Relaxed surfaces of Mo2O (I41/amd)

Miller indices refer to the conventional cell with roughly a = 4.2 Å, c = 8.1 Å. A slab's termination, or an adsorbate's site, needn't be the most stable one. Unless it was free, the lattice is the bulk crystal's, which may come from another functional.

A (001) slab (16 Mo and 8 O atoms), relaxed in r2SCAN:
24
Lattice="4.3549 0 0 0 4.3549 0 0 0 28.5437" pbc="T T F"
O 2.177 0 7.287
Mo 0 0 7.531
Mo 2.177 2.177 7.62
Mo 0 2.177 9.149
Mo 2.177 0 9.427
O 0 0 9.611
Mo 2.177 2.177 11.071
O 0 2.177 11.36
Mo 0 0 11.7
Mo 2.177 0 13.094
O 2.177 2.177 13.237
Mo 0 2.177 13.528
Mo 0 0 15.015
O 2.177 0 15.306
Mo 2.177 2.177 15.45
Mo 0 2.177 16.844
O 0 0 17.183
Mo 2.177 0 17.473
O 0 2.177 18.933
Mo 2.177 2.177 19.117
Mo 0 0 19.395
Mo 2.177 0 20.923
Mo 0 2.177 21.013
O 2.177 2.177 21.257

A (105) slab (32 Mo and 16 O atoms), relaxed in r2SCAN with the first 18 atoms held:
48
Lattice="4.3549 0 0 -2.1775 11.55 0 0 0 26.1348" pbc="T T F"
O 2.177 7.324 11.068
Mo 0 7.402 11.288
Mo 2.177 5.193 11.575
Mo 0 0.6 11.652
Mo 0 9.942 11.938
O 2.177 10.02 12.159
O 2.177 3.219 12.522
Mo 0 3.297 12.742
Mo 2.177 1.088 13.029
Mo 2.177 8.045 13.106
Mo 0 5.837 13.392
O 2.177 5.915 13.613
O 0 10.664 13.976
Mo 2.177 10.742 14.196
Mo 0 8.533 14.483
Mo 2.177 3.94 14.56
Mo 0 1.732 14.846
O 2.177 1.81 15.067
Mo 2.177 1.611 7.352
O 0 10.478 7.648
Mo 2.177 10.508 7.979
O 0 4.1 8.205
Mo 2.177 3.885 8.25
Mo 0 2.022 8.485
Mo 0 8.709 8.675
Mo 2.177 6.954 9.009
O 0 6.684 9.304
O 0 0.342 9.563
Mo 0 11.418 9.598
Mo 2.177 9.35 10.121
Mo 0 4.779 10.172
Mo 2.177 2.616 10.354
O 0 2.607 10.748
O 0 6.527 15.387
Mo 2.177 6.517 15.781
Mo 0 4.355 15.963
Mo 0 11.334 16.014
Mo 2.177 9.265 16.537
O 0 8.792 16.571
O 0 2.449 16.831
Mo 2.177 2.18 17.126
Mo 0 0.424 17.46
Mo 0 7.111 17.649
O 0 5.034 17.93
Mo 2.177 5.249 17.884
Mo 0 10.175 18.156
O 2.177 10.205 18.487
Mo 2.177 7.522 18.783

A (103) slab (24 Mo and 12 O atoms), relaxed in r2SCAN with the first 12 atoms held:
36
Lattice="4.3549 0 0 -2.1775 7.5856 0 0 0 26.9072" pbc="T T F"
Mo 0 2.164 11.718
O 2.177 4.901 12.07
Mo 0 5.019 12.271
Mo 2.177 0.052 12.422
O 0 0.17 12.623
Mo 2.177 2.907 12.976
Mo 2.177 6 13.931
O 2.177 1.15 14.284
Mo 0 1.269 14.485
Mo 0 3.887 14.636
O 2.177 4.006 14.837
Mo 0 6.742 15.19
O -0.725 7.209 6.871
O 0.053 4.406 7.035
Mo 2.239 4.374 7.323
Mo 2.166 1.43 7.518
Mo -2.134 7.463 8.233
Mo 0.131 5.975 8.36
Mo 0.099 2.969 8.502
Mo 2.274 4.172 9.576
Mo 2.21 1.123 9.87
O -0.016 1.049 9.968
O -0.044 3.767 10.539
Mo 2.176 6.643 10.717
Mo 2.179 2.264 16.19
O 0.044 5.14 16.368
O 2.193 0.272 16.939
Mo -0.032 0.197 17.037
Mo 2.081 4.735 17.331
Mo -0.099 5.937 18.405
Mo -0.131 2.931 18.547
Mo 2.134 1.443 18.674
Mo 2.189 7.476 19.39
Mo 2.116 4.532 19.585
O -0.053 4.501 19.872
O 0.725 1.697 20.037

A (102) slab (36 Mo and 18 O atoms), relaxed in r2SCAN with the first 24 atoms held:
54
Lattice="4.3549 0 0 0 11.6336 0 0 0 27.5716" pbc="T T F"
Mo 2.177 4.958 11.446
Mo 2.177 7.866 11.446
O 0 2.204 11.621
O 0 5.113 11.621
Mo 2.177 2.359 11.795
Mo 2.177 11.084 11.795
Mo 0 0.419 12.889
Mo 0 9.145 12.889
O 2.177 6.391 13.064
O 2.177 9.299 13.064
Mo 0 3.637 13.239
Mo 0 6.546 13.239
Mo 2.177 1.697 14.333
Mo 2.177 4.606 14.333
O 0 1.852 14.508
O 0 10.578 14.508
Mo 2.177 7.824 14.682
Mo 2.177 10.732 14.682
Mo 0 5.884 15.776
Mo 0 8.792 15.776
O 2.177 3.131 15.951
O 2.177 6.039 15.951
Mo 0 0.377 16.126
Mo 0 3.285 16.126
Mo 0 1.023 7.537
O 2.177 1.269 7.457
Mo 0 10.267 7.594
O 0 8.011 8.572
Mo 2.177 11.026 8.588
O 0 5.321 8.687
Mo 2.177 5.236 8.844
Mo 2.177 7.98 8.843
Mo 2.177 2.751 8.923
Mo 0 3.636 9.926
Mo 0 0.726 9.952
Mo 0 6.72 10.208
Mo 0 9.449 10.189
O 2.177 0.838 10.274
O 2.177 9.751 10.293
O 0 7.406 17.298
O 0 10.126 17.278
Mo 2.177 1.523 17.364
Mo 2.177 10.428 17.383
Mo 2.177 4.607 17.646
Mo 2.177 7.517 17.62
Mo 0 5.492 18.648
Mo 0 0.264 18.729
Mo 0 3.008 18.728
O 2.177 2.923 18.885
O 2.177 0.232 19
Mo 0 8.851 18.984
Mo 2.177 7.22 20.034
Mo 2.177 9.61 19.978
O 0 6.974 20.114
